Relaxed point defects in TaTcWNC2 (Amm2)

Each is one defect in a periodic cell, named by the atoms that it adds and removes. Nearby atoms may have rearranged, and its site needn't be the most stable one. Unless it was free, the lattice is the bulk crystal's, which may come from another functional.

One interstitial H atom (C24HN12Ta12Tc12W12), relaxed in r2SCAN with the lattice free:
73
Lattice="-0.0001 5.8018 0 5.6618 2.9008 0 -14.1544 -7.252 -22.6979" pbc="T T T"
N -12.753 -4.353 -21.022
N -9.906 -4.353 -21.022
N -12.74 -1.452 -21.006
N -9.918 -1.452 -21.006
Ta -11.329 -2.862 -20.165
Ta -11.329 -0.042 -20.165
Ta -8.498 -2.903 -20.13
Ta -8.498 -0.002 -20.13
H -11.329 -4.353 -19.236
N -9.902 -2.883 -18.41
N -7.094 -2.923 -18.41
N -9.902 -0.022 -18.41
N -7.094 0.018 -18.41
Ta -8.5 -4.353 -17.534
Ta -8.496 -1.452 -17.534
Ta -5.667 -1.452 -17.453
Ta -5.668 1.449 -17.523
C -7.092 -1.452 -15.813
C -4.243 -1.453 -15.813
C -7.087 1.449 -15.828
C -4.248 1.448 -15.828
Tc -8.498 -2.903 -15.019
Tc -8.498 -0.002 -15.019
Tc -5.667 0.001 -15.018
Tc -5.668 2.896 -15.018
C -7.083 -2.904 -13.331
C -7.083 0 -13.331
C -4.252 0 -13.331
C -4.252 2.898 -13.331
W -5.667 -1.452 -12.51
W -2.837 -1.452 -12.51
W -5.668 1.449 -12.507
W -2.837 1.449 -12.51
C -4.252 -1.452 -10.85
C -4.251 1.449 -10.849
C -1.421 1.448 -10.85
C -1.422 4.349 -10.849
Tc -5.667 -2.903 -10.031
Tc -5.667 -0.002 -10.031
Tc -2.837 -0.002 -10.031
Tc -2.837 2.899 -10.031
C -4.252 -0.002 -8.354
C -1.421 -0.002 -8.354
C -4.252 2.899 -8.354
C -1.421 2.899 -8.354
W -2.837 -1.452 -7.534
W -2.837 1.449 -7.534
W -0.006 1.448 -7.534
W -0.006 4.349 -7.534
C -1.421 1.449 -5.87
C 1.41 1.448 -5.87
C -1.421 4.35 -5.87
C 1.41 4.349 -5.87
Tc -2.837 -0.002 -5.055
Tc -0.006 -0.002 -5.054
Tc -2.837 2.899 -5.054
Tc -0.006 2.899 -5.054
C -1.421 -0.002 -3.366
C -1.421 2.899 -3.366
C 1.409 2.899 -3.366
C 1.41 5.8 -3.366
W -0.006 1.448 -2.561
W 2.825 1.449 -2.562
W -0.006 4.349 -2.561
W 2.825 4.349 -2.562
N 1.409 1.45 -0.865
N 1.409 4.348 -0.865
N 4.241 4.348 -0.865
N 4.241 7.252 -0.865
Ta -0.005 -0.002 -0.013
Ta -0.006 2.899 -0.013
Ta 2.825 2.899 -0.015
Ta 2.825 5.8 -0.024
